Computed properties of Nb5VRhNi (Pmm2)

Nb5VRhNi was derived from V6RhNi (Pm-3; itself a constructed crystal) by replacing 83.3% of the V by Ta in an ordered pattern, then replacing Ta by Nb.

How was it computed?
Structure relaxed by PBEsol in a DFT program. Relaxed separately: the hybrid HSE06, the machine-learned potential PET-OMat-S and r2SCAN.

Computing times, on virtual CPUs of a shared AMD EPYC server
Method | k-points | One run
PBEsol | 7×7×7 | 89 s on 1 CPU
r2SCAN | 7×7×7 | 60 s on 1 CPU
HISS | 6×6×6 | 2.7 min on 4 CPUs
HSE06 | 6×6×6 | 98 s on 4 CPUs
PET-OMat-S | n/a | under 1 s on 1 CPU
One run is the wall time to compute the 8-atom cell from scratch, at fixed geometry with those k-points, plus any analysis of its bands, orbitals and charges, which differs between methods.

The properties listed below are for a state with no moment on Ni. HSE06 tends to make a metal's bands too wide and its moments too large, so a GGA is often nearer to measurement. The density of states is a broadened average over interpolated bands, and can be 20% or more from the value at the Fermi level itself.

What does the calculation predict?
Method | Formation energy (eV/atom) | Volume per atom (Å³) | Bulk modulus (GPa) | Density of states at E_F (states/eV per atom)
PBEsol | −0.165 | 15.73 | n/a | 0.92
HSE06 | −0.194 | 15.88 | n/a | 0.54
PET-OMat-S | −0.150 | 16.35 | 187 | n/a
r2SCAN | −0.175 | 16.08 | n/a | 0.85

It has no band gap in PBEsol, and the states at the Fermi level are mainly Nb d and V d. It has none in HISS or HSE06 either.

What is known of its stability?
At 0 K, PET-OMat-S finds no imaginary vibration in a supercell of 64 atoms.

Where are the atoms?
Orthorhombic, Pmm2 (No. 25), with a = 5.019 Å, b = 5.038 Å, c = 4.977 Å
Nb 2e (0.252, 0, 0.504), 2g (0, 0.250, 0.997), 1d (1/2, 1/2, 0.247)
V 1d (1/2, 1/2, 0.750)
Ni 1c (1/2, 0, 0.998)
Rh 1b (0, 1/2, 0.502)